Relaxed structures: Mo0.5W0.5Se2 on WSeTe

In the stack, the two sheets are strained by up to about 3% to share a cell.

The stack (Mo14Se83Te27W41), relaxed in r2SCAN+rVV10:
165
Lattice="17.6367 0 0 -8.818 15.273 0 0 0 24.5503" pbc="T T F"
Se 1.96 0 6.989
Se 7.839 0 6.99
Se 13.718 0 6.99
Se -0.98 1.697 6.989
Se 4.899 1.697 6.99
Se 10.778 1.697 6.99
Se 1.96 3.394 6.989
Se 7.839 3.394 6.99
Se 13.717 3.394 6.99
Se -0.979 5.091 6.989
Se 4.9 5.091 6.99
Se 10.778 5.091 6.99
Se -3.919 6.788 6.99
Se 1.96 6.788 6.99
Se 7.839 6.788 6.99
Se -0.98 8.485 6.99
Se 4.899 8.485 6.99
Se 10.778 8.485 6.99
Se -3.919 10.182 6.99
Se 1.96 10.182 6.99
Se 7.839 10.182 6.99
Se -6.859 11.879 6.99
Se -0.98 11.879 6.99
Se 4.899 11.879 6.99
Se -3.919 13.576 6.99
Se 1.96 13.576 6.99
Se 7.839 13.576 6.99
W 0 -0.001 8.611
W 5.879 -0.001 8.613
W 11.757 0.001 8.613
W 2.94 1.696 8.612
W 8.818 1.697 8.614
W 14.697 1.698 8.611
W 0.001 3.394 8.611
W 5.88 3.393 8.614
W 11.758 3.395 8.613
W -2.939 5.092 8.612
W 2.941 5.091 8.613
W 8.819 5.091 8.614
W 0.001 6.789 8.613
W 5.879 6.788 8.614
W 11.758 6.789 8.614
W -2.939 8.486 8.614
W 2.94 8.485 8.614
W 8.818 8.485 8.614
W -5.879 10.182 8.614
W 0.001 10.182 8.614
W 5.878 10.182 8.614
W -2.939 11.878 8.614
W 2.939 11.879 8.614
W 8.818 11.878 8.613
W -5.879 13.575 8.613
W 0 13.576 8.614
W 5.878 13.576 8.612
Te 7.838 -0.001 10.485
Te 13.715 0.003 10.479
Te -0.98 1.698 10.476
Te 4.9 1.693 10.482
Te 10.777 1.7 10.483
Te 1.962 3.391 10.478
Te 7.839 3.393 10.485
Te 13.719 3.398 10.479
Te -0.976 5.092 10.478
Te 4.901 5.088 10.483
Te 10.779 5.093 10.484
Te -3.916 6.791 10.483
Te 1.963 6.787 10.482
Te 7.839 6.788 10.485
Te -0.977 8.486 10.483
Te 4.899 8.485 10.485
Te 10.778 8.486 10.485
Te -3.918 10.182 10.485
Te 1.96 10.183 10.485
Te 7.836 10.182 10.484
Te -0.979 11.879 10.485
Te 4.896 11.88 10.483
Te 10.776 11.877 10.482
Te -3.92 13.573 10.483
Te 1.958 13.578 10.484
Te 7.835 13.576 10.479
Te -6.86 15.27 10.478
Se 2.203 0.537 14.239
Se 11.017 0.531 14.23
Se 7.87 1.626 14.232
Se 16.685 1.624 14.238
Se 4.717 2.719 14.231
Se 13.538 2.712 14.238
Se 1.569 3.809 14.239
Se 10.385 3.804 14.23
Se -1.585 4.896 14.235
Se 7.24 4.899 14.231
Se 4.087 5.99 14.23
Se 12.907 5.986 14.234
Se 0.938 7.08 14.235
Se 9.756 7.078 14.228
Se -2.214 8.169 14.23
Se 6.611 8.171 14.231
Se 3.458 9.261 14.228
Se 12.279 9.261 14.232
Se 0.311 10.352 14.231
Se 9.129 10.351 14.23
Se -2.841 11.443 14.228
Se 5.984 11.441 14.234
Se -5.985 12.536 14.234
Se 2.829 12.531 14.229
Se -0.317 13.625 14.231
Se 8.501 13.624 14.235
Se -3.47 14.718 14.23
Se 5.353 14.713 14.238
Mo 0.305 0.169 15.889
W 9.135 0.171 15.886
Mo 5.973 1.261 15.886
W 14.804 1.261 15.889
Mo 11.641 2.349 15.887
W 2.837 2.354 15.888
Mo -0.327 3.442 15.89
W 8.505 3.444 15.886
Mo 5.343 4.534 15.887
W 14.173 4.534 15.888
W 2.206 5.627 15.888
Mo 11.011 5.623 15.886
Mo -0.957 6.715 15.887
W 7.875 6.717 15.886
W -4.093 7.808 15.886
Mo 4.713 7.806 15.886
W 1.576 8.899 15.886
Mo 10.383 8.896 15.886
Mo -1.586 9.987 15.886
W 7.247 9.989 15.886
W -4.722 11.081 15.886
Mo 4.084 11.078 15.886
W 0.947 12.171 15.885
Mo 9.754 12.169 15.887
Mo -2.215 13.26 15.885
W 6.617 13.262 15.888
Mo 3.454 14.35 15.887
W -5.351 14.354 15.887
Se 2.201 0.534 17.54
Se 11.016 0.533 17.542
Se 7.87 1.625 17.539
Se 16.685 1.624 17.543
Se 4.718 2.715 17.542
Se 13.539 2.715 17.54
Se 1.571 3.807 17.54
Se 10.387 3.806 17.542
Se -1.582 4.897 17.543
Se 7.24 4.898 17.539
Se 4.088 5.988 17.542
Se 12.909 5.989 17.539
Se 0.941 7.079 17.539
Se 9.756 7.079 17.542
Se -2.212 8.17 17.542
Se 6.61 8.171 17.539
Se 3.458 9.261 17.542
Se 12.28 9.262 17.539
Se 0.312 10.352 17.539
Se 9.127 10.351 17.542
Se -2.841 11.443 17.542
Se 5.981 11.443 17.539
Se -5.987 12.534 17.539
Se 2.828 12.533 17.542
Se -0.318 13.625 17.539
Se 8.497 13.625 17.543
Se -3.471 14.716 17.542
Se 5.351 14.716 17.54
